Relaxed point defects in Na3Mo3MgCuO12 (Ia-3)

Each is one defect in a periodic cell, named by the atoms that it adds and removes. Nearby atoms may have rearranged, and its site needn't be the most stable one. Unless it was free, the lattice is the bulk crystal's, which may come from another functional.

Cu in place of one Mo atom (Cu5Mg4Mo11Na12O48, charge -4, atomic moments summing to 1 μB), loosely relaxed in r2SCAN:
80
Lattice="6.3743 6.3743 -6.3743 6.3743 6.3743 6.3743 6.3743 -6.3743 -6.3743" pbc="T T T"
O 12.237 0.563 -10.879
Mo 11.183 -0.002 -9.562
O 13.754 2.435 -9.069
O 10.134 1.287 -8.969
Mo 12.658 3.193 -7.942
O 8.922 3.806 -7.705
O 8.417 -0.423 -7.091
O 13.501 4.377 -6.906
O 6.97 -4.494 -6.773
O 11.986 1.97 -6.803
Na 9.489 1.658 -6.502
Mo 9.605 -1.555 -6.395
Mo 9.551 4.791 -6.377
Mg 12.714 0.058 -6.34
Na 15.863 4.715 -6.245
Mg 12.759 6.274 -6.15
O 7.129 1.996 -5.842
O 8.222 5.816 -5.757
O 14.791 6.797 -5.661
O 10.8 -0.434 -5.635
O 8.806 -2.614 -5.241
O 10.115 3.576 -5.234
O 15.296 2.563 -5.043
Na 6.412 -3.185 -4.762
Mo 6.284 3.179 -4.806
Na 12.527 3.345 -4.676
O 6.884 -0.491 -4.519
O 13.195 0.668 -4.422
O 12.462 5.533 -4.415
O 16.511 5.082 -3.783
O 9.047 1.333 -3.662
O 5.118 2.375 -3.719
O 7.379 3.937 -3.678
O 9.907 7.732 -3.749
Na 4.774 -0.001 -3.188
Mo 7.967 -0.002 -3.188
Na 11.12 -0.003 -3.187
Cu 9.549 3.259 -3.181
Na 8.226 6.372 -3.187
Cu 11.195 6.374 -3.189
Na 14.132 6.377 -3.187
Cu 9.55 9.487 -3.193
Cu 3.254 3.106 -3.097
O 5.118 -2.379 -2.656
O 9.046 -1.338 -2.713
O 11.627 2.478 -2.615
O 9.909 5.015 -2.628
O 2.647 1.171 -2.454
O 14.148 3.753 -2.49
O 12.458 7.215 -1.958
O 6.886 0.488 -1.856
O 5.862 5.808 -1.87
Na 12.527 9.403 -1.699
Na 6.412 3.178 -1.613
Mo 12.807 3.177 -1.514
O 4.005 3.717 -1.178
O 8.808 2.613 -1.136
O 10.113 9.171 -1.138
O 10.801 0.432 -0.74
O 4.467 -0.482 -0.573
O 8.222 6.929 -0.618
O 12.18 4.46 -0.435
Na 9.711 4.809 -0.424
Mg 12.759 6.473 -0.225
Mo 9.606 1.554 0.019
Mo 9.55 7.953 0.003
Mg 12.714 12.687 -0.035
Na 3.336 1.564 0.422
O 5.804 1.911 0.433
O 6.969 4.49 0.398
O 11.987 10.776 0.427
O 10.841 6.851 0.573
O 10.379 2.655 1.177
Mo 6.432 3.194 1.514
O 7.773 2.619 2.492
O 9.022 5.201 2.455
O 5.251 3.893 2.613
Cu 9.628 3.265 3.097
Mo 7.931 6.373 3.187
O 6.822 5.702 4.422

Cu in place of one Mo atom (Cu5Mg4Mo11Na12O48, charge -2, atomic moments summing to 2.8 μB), loosely relaxed in r2SCAN:
80
Lattice="6.3743 6.3743 -6.3743 6.3743 6.3743 6.3743 6.3743 -6.3743 -6.3743" pbc="T T T"
O 12.246 0.601 -10.858
Mo 11.177 -0.001 -9.561
O 13.884 2.491 -9.054
O 10.117 1.265 -8.942
Mo 12.716 3.192 -7.944
O 8.928 3.754 -7.64
O 8.364 -0.469 -7.023
O 13.45 4.417 -6.884
O 7 -4.48 -6.816
O 12.039 1.954 -6.842
Mo 9.589 -1.566 -6.35
Mg 12.736 0.036 -6.356
Na 9.521 1.632 -6.423
Mo 9.561 4.784 -6.357
Na 15.893 4.74 -6.327
Mg 12.727 6.328 -6.218
O 7.076 1.957 -5.866
O 10.814 -0.448 -5.669
O 8.254 5.832 -5.745
O 14.737 6.843 -5.726
O 8.86 -2.642 -5.155
O 10.152 3.612 -5.177
O 15.302 2.615 -5.109
Na 6.384 -3.209 -4.757
Mo 6.34 3.181 -4.806
Na 12.592 3.395 -4.675
O 6.87 -0.551 -4.491
O 13.22 0.652 -4.437
O 12.377 5.625 -4.442
O 16.493 5.105 -3.808
O 10.012 7.695 -3.808
O 9.028 1.292 -3.74
O 5.137 2.457 -3.723
O 7.506 3.883 -3.694
Na 4.75 -0.002 -3.189
Mo 7.949 0 -3.187
Na 11.134 -0.003 -3.187
Cu 9.554 3.316 -3.156
Na 8.22 6.371 -3.187
Cu 11.201 6.372 -3.187
Na 14.145 6.373 -3.187
Cu 9.555 9.427 -3.219
Cu 3.214 3.152 -3.137
O 5.139 -2.46 -2.654
O 9.028 -1.291 -2.634
O 11.565 2.489 -2.615
O 14.065 3.787 -2.556
O 10.014 5.049 -2.568
O 2.658 1.208 -2.505
O 6.869 0.55 -1.884
O 5.873 5.77 -1.892
O 12.377 7.122 -1.934
Na 12.592 9.353 -1.699
Na 6.383 3.206 -1.617
Mo 12.772 3.18 -1.533
O 8.859 2.64 -1.219
O 3.922 3.734 -1.185
O 10.151 9.133 -1.198
O 10.814 0.446 -0.705
O 4.45 -0.498 -0.617
O 8.254 6.912 -0.63
O 12.152 4.426 -0.414
Na 9.673 4.803 -0.303
Mg 12.727 6.418 -0.157
Mo 9.589 1.565 -0.024
Mo 9.561 7.96 -0.018
Mg 12.736 12.71 -0.019
Na 3.297 1.567 0.3
O 5.776 1.945 0.413
O 6.999 4.477 0.443
O 12.037 10.793 0.466
O 10.824 6.867 0.616
O 10.297 2.639 1.185
Mo 6.395 3.191 1.533
O 9.033 5.163 2.506
O 7.689 2.584 2.558
O 5.188 3.88 2.615
Cu 9.588 3.219 3.136
Mo 7.945 6.372 3.187
O 6.846 5.719 4.438

Mg in place of one O atom (Cu4Mg5Mo12Na12O47, charge +2), loosely relaxed in r2SCAN:
80
Lattice="6.3743 6.3743 -6.3743 6.3743 6.3743 6.3743 6.3743 -6.3743 -6.3743" pbc="T T T"
O 12.383 0.655 -10.776
Cu 9.632 3.172 -9.566
Mo 11.259 0.019 -9.527
O 10.18 1.242 -8.859
O 14.494 2.701 -8.848
Mo 13.016 3.213 -7.92
O 9.061 3.667 -7.688
O 8.276 -0.416 -7.138
O 7.044 -4.526 -6.861
O 12.337 1.917 -6.925
O 13.404 4.519 -6.805
Mo 9.515 -1.523 -6.492
Mg 6.384 0.01 -6.376
Na 9.553 1.637 -6.412
Mo 9.634 4.78 -6.43
Mg 6.382 6.337 -6.382
Mg 12.755 6.393 -6.339
Na 15.956 4.827 -6.161
O 7.009 1.957 -5.966
O 10.736 -0.438 -5.767
O 8.302 5.792 -5.815
O 14.664 6.842 -5.672
O 8.774 -2.797 -5.431
O 15.275 2.755 -5.257
O 10.297 3.748 -5.168
Mo 6.309 3.185 -4.863
Na 6.245 -3.346 -4.829
Na 12.797 3.144 -4.737
O 6.893 -0.473 -4.41
O 13.196 0.644 -4.45
O 12.387 5.593 -4.379
O 8.985 1.41 -3.859
O 16.551 5.2 -3.867
O 5.08 2.511 -3.794
O 7.514 3.854 -3.766
O 9.99 7.275 -3.824
Cu 8.977 -2.104 -3.745
O 13.896 8.839 -3.691
Na 7.992 6.078 -3.326
Na 14.465 6.344 -3.256
Na 4.76 0.032 -3.157
Cu 9.56 3.154 -3.184
Mo 11.18 6.112 -3.186
Mo 7.923 0.217 -3.125
Na 11.155 0.194 -3.035
O 5.464 -2.608 -2.71
O 11.603 2.483 -2.655
O 2.654 1.181 -2.566
O 14.072 3.789 -2.619
O 10.168 4.873 -2.459
Mg 10.096 8.667 -2.358
O 9.088 -0.921 -2.305
O 6.782 0.807 -1.891
O 5.958 5.699 -1.901
O 12.009 7.064 -1.917
Mo 12.818 3.135 -1.562
Na 6.339 3.247 -1.622
Na 13.169 9.709 -1.563
O 3.898 3.853 -1.336
O 8.883 2.642 -1.148
O 4.496 -0.462 -0.664
O 10.847 0.53 -0.563
O 12.185 4.423 -0.477
O 8.313 6.596 -0.513
Na 3.093 1.565 -0.108
Na 9.687 4.647 0.047
Mg 6.323 6.322 0.037
Mo 9.552 1.571 0.077
Mo 9.466 7.696 0.246
O 12.038 10.803 0.389
O 5.619 1.835 0.617
O 6.728 4.403 0.718
O 10.888 6.787 0.756
O 10.222 2.649 1.317
Mo 6.184 3.074 1.74
O 9.023 5.085 2.495
O 4.917 3.516 2.981
Mo 7.947 6.33 3.139
Cu 9.563 9.535 3.135
O 6.863 5.677 4.408

Mg in place of one O atom (Cu4Mg5Mo12Na12O47, charge -2), loosely relaxed in r2SCAN:
80
Lattice="6.3743 6.3743 -6.3743 6.3743 6.3743 6.3743 6.3743 -6.3743 -6.3743" pbc="T T T"
O 10.139 -1.038 -9.867
Cu 9.644 -3.024 -9.52
O 14.109 2.346 -9.184
Mo 11.133 0.248 -8.911
O 9.732 1.407 -8.689
Mo 12.535 2.736 -8.472
O 8.807 3.942 -7.729
O 11.928 1.506 -7.171
O 12.63 4.038 -7.14
O 8.328 -0.498 -6.837
Mo 9.493 4.92 -6.452
Mo 9.689 -1.593 -6.447
Na 9.525 1.647 -6.378
Mg 12.687 5.987 -6.428
O 6.539 -4.429 -6.292
Mg 6.453 0.119 -6.254
O 7.12 2.035 -5.979
O 8.201 6.01 -5.821
O 10.969 -0.623 -5.694
Na 16.197 4.945 -5.705
O 14.472 6.486 -5.686
O 10.143 3.79 -5.268
O 9.066 -2.736 -5.238
O 15.397 2.813 -5.101
Na 12.423 3.039 -5.002
Mo 6.465 3.242 -4.821
Na 6.976 -2.448 -4.709
O 13.289 0.772 -4.548
O 12.231 5.491 -4.408
O 6.895 -0.255 -4.218
O 9.38 1.219 -3.963
O 7.759 3.951 -3.891
O 10.2 7.509 -3.897
O 5.331 2.562 -3.657
O 13.924 8.808 -3.638
O 5.157 -2.961 -3.486
Na 11.259 -0.226 -3.414
Na 14.481 6.493 -3.319
Na 4.889 0.231 -3.192
Na 8.039 6.302 -3.167
Mo 11.227 6.275 -3.155
Cu 9.643 9.44 -3.203
Mo 8.335 0.077 -3.067
Cu 9.536 3.162 -3.142
O 9.245 -1.37 -2.688
O 2.682 1.307 -2.562
O 11.462 2.644 -2.498
O 10.086 5.14 -2.439
O 14.019 3.642 -2.144
O 6.212 5.626 -1.951
O 12.333 6.947 -1.919
Na 12.73 9.426 -1.66
O 7.22 0.533 -1.637
Na 6.293 3.349 -1.631
O 8.468 2.771 -1.43
Mo 12.596 3.18 -1.263
O 3.986 3.619 -1.236
O 10.337 8.993 -1.247
O 4.371 -0.329 -0.711
O 8.415 6.9 -0.55
Mo 8.917 1.317 -0.447
O 10.697 0.491 -0.268
O 12.083 4.596 -0.302
Mg 12.632 -0.094 -0.216
Na 9.397 4.597 -0.098
Mg 6.505 6.287 -0.053
Na 3.416 1.666 0.08
Mo 9.643 8.042 0.056
O 5.795 1.882 0.461
O 12.097 10.849 0.477
O 7.089 4.451 0.595
O 10.93 7.026 0.745
O 9.663 2.568 0.831
Mg 11.24 1.752 1.451
Mo 6.416 3.12 1.578
O 9.057 5.229 2.483
O 5.179 3.765 2.664
Cu 9.409 3.217 3.086
Mo 7.988 6.481 3.101
O 6.783 5.876 4.307

Mg in place of one O atom (Cu4Mg5Mo12Na12O47, charge +1, atomic moments summing to 0.9 μB), loosely relaxed in r2SCAN:
80
Lattice="6.3743 6.3743 -6.3743 6.3743 6.3743 6.3743 6.3743 -6.3743 -6.3743" pbc="T T T"
O 12.398 0.696 -10.761
Mo 11.266 0.05 -9.531
Cu 9.63 3.182 -9.546
O 14.404 2.743 -8.98
O 10.175 1.261 -8.849
Mo 12.99 3.228 -7.953
O 9.008 3.662 -7.667
O 8.286 -0.404 -7.121
O 12.333 1.943 -6.927
O 13.415 4.559 -6.887
O 7.1 -4.539 -6.849
Mo 9.555 -1.503 -6.528
Mg 6.362 -0.016 -6.357
Na 9.56 1.636 -6.411
Mo 9.614 4.769 -6.419
Mg 6.396 6.351 -6.357
Na 15.955 4.82 -6.183
O 7.005 1.951 -5.953
O 10.777 -0.409 -5.828
O 8.306 5.794 -5.783
O 14.644 6.87 -5.688
O 8.858 -2.771 -5.438
O 15.175 2.839 -5.239
O 10.271 3.72 -5.165
Mo 6.267 3.173 -4.874
Na 6.315 -3.304 -4.794
Na 12.842 3.131 -4.752
O 12.358 5.586 -4.459
O 6.932 -0.533 -4.404
O 13.191 0.64 -4.446
O 8.997 1.389 -3.875
O 4.993 2.48 -3.868
O 16.561 5.251 -3.901
Cu 9.154 -2.081 -3.745
O 7.446 3.813 -3.725
O 10.011 7.269 -3.727
O 13.824 8.825 -3.683
Na 4.746 -0.003 -3.262
Cu 15.892 3.197 -3.276
Cu 9.548 3.135 -3.195
Mo 11.226 6.087 -3.181
Na 14.439 6.36 -3.221
Mo 7.945 0.192 -3.13
Na 8.022 6.052 -3.103
Na 11.175 0.223 -3.021
O 5.39 -2.6 -2.702
O 11.639 2.45 -2.645
O 14.061 3.836 -2.595
O 2.639 1.165 -2.541
O 10.242 4.819 -2.467
O 9.136 -0.901 -2.29
Mg 9.957 8.639 -2.25
O 6.783 0.806 -1.92
O 5.957 5.709 -1.91
O 12.186 6.918 -1.944
Na 6.306 3.231 -1.624
Na 13.106 9.704 -1.558
Mo 12.838 3.113 -1.542
O 3.906 3.873 -1.4
O 8.888 2.662 -1.159
O 4.475 -0.482 -0.671
O 8.37 6.631 -0.599
O 10.859 0.561 -0.535
O 12.198 4.353 -0.423
Na 3.105 1.561 -0.118
Mg 6.364 0.025 0.005
Na 9.744 4.721 -0.004
Mg 6.438 6.356 0.007
Mo 9.545 1.595 0.081
Mo 9.511 7.766 0.344
O 12.061 10.83 0.392
O 5.574 1.838 0.585
O 10.897 6.644 0.729
O 6.667 4.401 0.758
O 10.201 2.665 1.329
Mo 6.113 3.059 1.749
O 8.997 5.054 2.531
O 4.832 3.473 2.994
Mo 7.937 6.323 3.145
O 6.838 5.684 4.414

Mg in place of one O atom (Cu4Mg5Mo12Na12O47, charge -1, atomic moments summing to 0.8 μB), loosely relaxed in r2SCAN:
80
Lattice="6.3743 6.3743 -6.3743 6.3743 6.3743 6.3743 6.3743 -6.3743 -6.3743" pbc="T T T"
Cu 9.533 -3.19 -9.521
Mo 11.027 -0.121 -9.177
O 14.045 2.506 -9.09
O 9.863 1.217 -8.87
Mo 12.676 3.049 -8.111
O 8.913 3.789 -7.74
O 12.057 1.772 -7.006
O 13.147 4.341 -6.984
O 8.292 -0.506 -6.909
Na 9.564 1.644 -6.468
Mo 9.549 4.854 -6.501
O 6.655 -4.482 -6.379
Mo 9.625 -1.568 -6.39
Mg 12.688 6.294 -6.367
Mg 6.427 0.073 -6.255
Na 16.053 4.858 -6.085
O 7.112 1.973 -5.968
O 8.232 5.927 -5.899
O 10.915 -0.512 -5.76
O 14.51 6.706 -5.661
O 10.238 3.794 -5.282
O 15.277 2.687 -5.159
O 8.985 -2.65 -5.141
Mo 6.443 3.194 -4.844
Na 12.725 3.185 -4.748
Na 6.818 -2.556 -4.624
O 13.28 0.756 -4.553
O 12.263 5.616 -4.429
O 6.9 -0.338 -4.183
O 9.316 1.243 -3.983
O 7.724 3.911 -3.895
O 10.113 7.513 -3.857
O 5.297 2.513 -3.691
O 16.373 5.056 -3.739
O 13.907 8.855 -3.651
Na 11.238 -0.081 -3.386
Na 14.379 6.412 -3.322
Na 4.867 0.12 -3.195
Cu 9.535 3.156 -3.156
Mo 11.201 6.303 -3.166
Cu 9.601 9.525 -3.158
Na 8.03 6.263 -3.102
Mo 8.298 0.127 -3.038
O 5.144 -2.7 -2.933
O 9.245 -1.256 -2.534
O 2.612 1.306 -2.52
O 10.132 5.081 -2.495
O 11.416 2.523 -2.445
O 13.888 3.683 -2.334
O 6.128 5.605 -1.957
O 12.284 6.956 -1.904
O 7.217 0.748 -1.656
Na 12.726 9.45 -1.657
Na 6.303 3.235 -1.628
O 8.561 2.944 -1.311
Mo 12.589 3.15 -1.298
O 3.893 3.654 -1.195
O 10.294 9.013 -1.231
O 4.437 -0.406 -0.763
O 8.39 6.846 -0.655
Mo 9.007 1.451 -0.427
O 10.75 0.446 -0.339
O 12.078 4.539 -0.293
Mg 6.459 6.328 -0.069
Na 9.512 4.648 0.019
Mo 9.609 7.975 0.009
Na 3.253 1.646 0.101
O 12.102 10.78 0.414
O 5.701 1.911 0.479
O 7.028 4.483 0.625
O 10.89 6.957 0.716
O 9.909 2.599 0.922
Mg 11.332 1.466 1.312
Mo 6.357 3.15 1.596
O 9.12 5.256 2.444
O 5.109 3.797 2.662
Cu 9.488 3.113 2.985
Mo 7.992 6.446 3.068
O 6.812 5.731 4.231
Mg 6.312 6.176 6.056

Mg in place of one Mo atom (Cu4Mg5Mo11Na12O48, charge -4), loosely relaxed in r2SCAN:
80
Lattice="6.3743 6.3743 -6.3743 6.3743 6.3743 6.3743 6.3743 -6.3743 -6.3743" pbc="T T T"
O 12.236 0.543 -10.895
O 10.144 -1.302 -10.132
Mo 11.187 -0.002 -9.562
O 13.748 2.394 -9.065
O 10.141 1.296 -8.993
Mo 12.661 3.179 -7.951
O 8.939 3.748 -7.682
O 8.44 -0.4 -7.096
O 13.518 4.372 -6.947
O 7.013 -4.519 -6.786
O 11.968 1.988 -6.792
Mo 9.614 -1.534 -6.393
Na 9.499 1.658 -6.407
Mo 9.56 4.782 -6.39
Mg 12.715 0.076 -6.331
Na 15.873 4.713 -6.342
Mg 12.751 6.298 -6.215
O 7.145 2.001 -5.801
O 8.214 5.784 -5.787
O 14.815 6.772 -5.652
O 10.812 -0.424 -5.619
O 8.778 -2.567 -5.249
O 10.128 3.614 -5.199
O 15.316 2.622 -5.068
Na 6.443 -3.223 -4.754
Mo 6.286 3.193 -4.798
Na 12.534 3.433 -4.652
O 6.899 -0.482 -4.514
O 12.387 5.619 -4.498
O 13.211 0.677 -4.418
O 9.895 7.721 -3.902
O 9.063 1.344 -3.653
O 5.131 2.392 -3.704
O 7.373 3.978 -3.685
Cu 9.549 9.453 -3.253
Na 4.78 -0.002 -3.189
Mo 7.989 -0.002 -3.188
Na 11.143 0 -3.188
Na 8.221 6.37 -3.189
Mg 11.148 6.373 -3.187
Na 14.074 6.373 -3.187
Cu 3.247 3.12 -3.098
Cu 9.549 3.292 -3.122
O 5.131 -2.395 -2.671
O 9.063 -1.346 -2.721
O 11.623 2.481 -2.587
O 2.653 1.19 -2.475
O 14.12 3.778 -2.505
O 9.896 5.023 -2.472
O 6.901 0.479 -1.86
O 5.863 5.829 -1.856
O 12.386 7.128 -1.875
Na 12.535 9.315 -1.723
Na 6.445 3.219 -1.62
Mo 12.816 3.167 -1.495
O 3.992 3.717 -1.171
O 10.128 9.133 -1.176
O 8.776 2.565 -1.125
O 10.812 0.423 -0.756
O 4.444 -0.484 -0.649
O 8.214 6.961 -0.588
O 12.208 4.419 -0.375
Na 9.662 4.784 -0.296
Mg 12.751 6.448 -0.159
Mo 9.614 1.534 0.019
Mo 9.561 7.963 0.013
Mg 12.715 12.67 -0.045
Na 3.286 1.587 0.296
O 5.833 1.952 0.373
O 7.012 4.516 0.412
O 11.967 10.758 0.416
O 10.818 6.854 0.648
O 10.365 2.657 1.171
Mo 6.441 3.204 1.494
O 7.744 2.594 2.507
O 9.028 5.182 2.475
O 5.246 3.89 2.586
Cu 9.62 3.251 3.098
Mo 7.942 6.373 3.186
O 6.837 5.695 4.417

Mg in place of one Mo atom (Cu4Mg5Mo11Na12O48, charge -3, atomic moments summing to 1 μB), loosely relaxed in r2SCAN:
80
Lattice="6.3743 6.3743 -6.3743 6.3743 6.3743 6.3743 6.3743 -6.3743 -6.3743" pbc="T T T"
O 12.236 0.552 -10.887
Mo 11.18 -0.002 -9.562
O 13.792 2.416 -9.072
O 10.131 1.29 -8.979
Mo 12.686 3.182 -7.958
O 8.952 3.755 -7.664
O 8.425 -0.428 -7.078
O 13.516 4.38 -6.948
O 6.984 -4.515 -6.813
O 11.989 1.986 -6.808
Na 9.506 1.654 -6.463
Mo 9.605 -1.547 -6.372
Mo 9.564 4.78 -6.365
Mg 12.716 0.073 -6.332
Na 15.879 4.717 -6.288
Mg 12.753 6.293 -6.211
O 7.144 1.993 -5.801
O 8.228 5.802 -5.786
O 14.8 6.8 -5.671
O 10.809 -0.438 -5.626
O 8.792 -2.601 -5.224
O 10.117 3.601 -5.171
O 15.328 2.614 -5.085
Na 6.416 -3.261 -4.764
Mo 6.312 3.191 -4.792
Na 12.551 3.413 -4.679
O 6.907 -0.483 -4.512
O 12.389 5.605 -4.495
O 13.214 0.678 -4.417
O 9.892 7.71 -3.887
O 16.508 5.079 -3.771
O 9.061 1.333 -3.658
O 5.14 2.414 -3.704
O 7.416 3.958 -3.677
Cu 9.576 9.431 -3.26
Na 4.772 -0.001 -3.189
Mo 7.986 -0.001 -3.187
Na 11.152 -0.001 -3.188
Na 8.188 6.373 -3.187
Mg 11.176 6.373 -3.186
Na 14.083 6.373 -3.186
Cu 3.24 3.125 -3.108
Cu 9.576 3.315 -3.114
O 5.139 -2.417 -2.672
O 9.061 -1.335 -2.716
O 11.578 2.523 -2.608
O 2.661 1.192 -2.478
O 14.111 3.771 -2.507
O 9.892 5.037 -2.487
O 6.907 0.48 -1.862
O 5.863 5.819 -1.863
O 12.389 7.142 -1.878
Na 12.552 9.334 -1.697
Na 6.417 3.255 -1.61
Mo 12.793 3.179 -1.509
O 3.976 3.728 -1.168
O 10.116 9.145 -1.205
O 8.792 2.599 -1.149
O 10.809 0.437 -0.75
O 4.452 -0.506 -0.637
O 8.229 6.943 -0.588
O 12.201 4.427 -0.382
Na 9.654 4.8 -0.276
Mg 12.753 6.453 -0.163
Mo 9.605 1.545 -0.002
Mo 9.565 7.965 -0.011
Mg 12.716 12.672 -0.044
Na 3.279 1.571 0.277
O 5.826 1.944 0.38
O 6.983 4.511 0.438
O 11.988 10.759 0.432
O 10.827 6.876 0.636
O 10.35 2.644 1.169
Mo 6.417 3.191 1.508
O 7.735 2.601 2.508
O 9.036 5.181 2.478
O 5.202 3.848 2.605
Cu 9.613 3.246 3.108
Mo 7.948 6.373 3.186
O 6.84 5.694 4.416

Mo in place of one O atom (Cu4Mg4Mo13Na12O47, charge +2), loosely relaxed in r2SCAN:
80
Lattice="6.3743 6.3743 -6.3743 6.3743 6.3743 6.3743 6.3743 -6.3743 -6.3743" pbc="T T T"
O 12.251 0.58 -10.821
Mo 11.144 -0.019 -9.546
O 10.045 1.225 -8.951
O 14.116 2.458 -8.938
Mo 12.815 3.193 -7.925
O 9.23 3.667 -7.477
O 8.379 -0.409 -7.023
O 13.372 4.542 -6.949
O 7.034 -4.51 -6.816
O 12.092 1.998 -6.815
Na 9.641 1.613 -6.504
Mg 6.395 -0.023 -6.365
Mo 9.565 -1.509 -6.268
Mg 12.714 0.056 -6.346
Na 15.977 4.877 -6.347
Mo 9.623 4.973 -6.349
Mg 12.827 6.363 -6.289
O 15.326 2.754 -6.094
O 6.914 1.983 -6.003
O 8.165 5.885 -6.016
O 14.746 6.82 -5.586
O 10.777 -0.427 -5.522
O 8.754 -2.57 -5.111
Mo 6.184 3.203 -4.907
Na 6.309 -3.303 -4.767
Na 13.227 3.174 -4.758
O 10.237 4.238 -4.842
O 13.392 0.81 -4.556
O 6.845 -0.47 -4.406
O 12.566 5.433 -4.428
O 9.969 7.041 -4.107
O 8.94 1.46 -3.806
O 4.988 2.476 -3.819
O 7.365 3.921 -3.823
O 16.498 5.063 -3.811
O 13.97 9.078 -3.563
Mo 11.072 5.6 -3.407
Cu 3.278 -3.146 -3.185
Na 4.741 0.074 -3.218
Na 11.108 0.392 -3.153
Cu 9.239 -2.886 -3.097
Mo 7.898 0.187 -3.135
Na 7.92 6.229 -3.132
Na 14.38 6.2 -3.147
Cu 9.354 3.142 -2.958
Cu 3.311 3.165 -3.009
O 5.252 -2.581 -2.692
O 11.706 2.635 -2.71
Mo 10.983 7.959 -2.667
O 9.038 -1.003 -2.478
O 2.657 1.248 -2.511
O 14.224 3.812 -2.504
O 10.019 4.789 -2.221
O 12.144 6.662 -1.967
O 6.801 0.762 -1.864
O 5.79 5.756 -1.838
Na 6.299 3.225 -1.603
Mo 12.89 3.178 -1.525
Na 13.379 9.952 -1.451
O 8.67 2.669 -1.029
O 3.972 3.733 -0.997
O 8.227 6.54 -0.773
O 10.78 0.617 -0.707
O 4.482 -0.307 -0.621
Mo 9.576 7.677 -0.456
O 12.26 4.405 -0.401
Mg 12.63 0.013 -0.071
Na 3.021 1.674 0.031
Mo 9.525 1.615 0.089
Na 9.561 4.707 0.127
O 11.953 10.82 0.313
O 10.757 6.795 0.516
O 5.905 1.884 0.632
O 6.797 4.54 0.78
O 10.249 2.7 1.278
Mo 6.288 3.173 1.74
O 9.089 5.17 2.543
O 4.784 3.428 2.871
Mo 7.982 6.424 3.11
O 6.771 5.761 4.267

Mo in place of one O atom (Cu4Mg4Mo13Na12O47, charge -2), loosely relaxed in r2SCAN:
80
Lattice="6.3743 6.3743 -6.3743 6.3743 6.3743 6.3743 6.3743 -6.3743 -6.3743" pbc="T T T"
O 12.182 0.615 -10.864
Mo 11.138 -0.059 -9.575
O 13.606 2.487 -9.142
O 10.029 1.158 -8.935
Cu 15.421 3.261 -8.774
Mo 12.444 3.185 -7.996
O 9.029 3.723 -7.297
O 13.196 4.452 -6.997
O 8.389 -0.501 -6.89
O 7.205 -4.474 -6.803
O 11.869 1.949 -6.83
Na 9.498 1.588 -6.474
Mg 12.737 0.069 -6.387
Na 16.173 4.824 -6.421
Mg 12.79 6.319 -6.307
Mo 9.566 4.99 -6.197
Mo 9.634 -1.553 -6.146
O 7.036 1.914 -5.964
O 15.504 2.863 -5.667
O 8.193 5.992 -5.724
O 14.781 6.761 -5.689
O 10.839 -0.383 -5.5
O 8.877 -2.574 -4.942
Mo 6.319 3.169 -4.911
Na 13.174 3.247 -4.859
Na 6.304 -3.195 -4.792
O 10.3 4.171 -4.793
O 13.294 0.836 -4.554
O 6.817 -0.608 -4.398
O 12.568 5.515 -4.44
O 10.009 7.189 -3.988
O 16.509 5.041 -3.88
O 8.967 1.314 -3.779
O 5.127 2.466 -3.797
O 7.496 3.881 -3.808
O 14.01 8.929 -3.556
Na 4.714 0.063 -3.382
Mo 11.119 5.755 -3.328
Na 11.122 0.217 -3.157
Na 14.301 6.467 -3.207
Mo 7.888 0.051 -3.128
Cu 9.356 3.123 -3.064
Na 7.983 6.48 -3.098
O 4.861 -2.45 -2.687
O 2.716 1.329 -2.687
O 11.777 2.485 -2.646
O 14.218 3.832 -2.617
Mo 11.027 8.098 -2.46
O 8.994 -1.13 -2.397
O 10.033 4.789 -2.263
O 6.763 0.664 -1.897
O 5.829 5.716 -1.899
O 12.273 6.681 -1.936
Na 6.216 3.161 -1.627
Mo 12.977 3.156 -1.556
Na 13.237 9.974 -1.618
O 8.696 2.564 -1.17
O 4 3.707 -0.899
O 8.188 6.81 -0.809
O 10.852 0.547 -0.72
O 4.397 -0.321 -0.583
O 12.294 4.349 -0.435
Mo 9.66 7.836 -0.392
Mg 12.73 0.054 -0.047
Mo 9.557 1.574 -0.001
Na 9.408 4.795 0.004
Mg 12.745 6.324 -0.014
Na 3.22 1.718 0.263
O 12.139 10.842 0.338
O 5.865 1.83 0.506
O 10.82 6.733 0.506
O 6.922 4.567 0.604
O 10.244 2.718 1.156
Mo 6.396 3.149 1.567
O 9.009 5.212 2.452
Cu 9.546 9.477 2.781
O 5.187 3.468 2.974
Cu 9.487 3.192 3.096
Mo 7.975 6.491 3.064
O 6.88 5.873 4.356
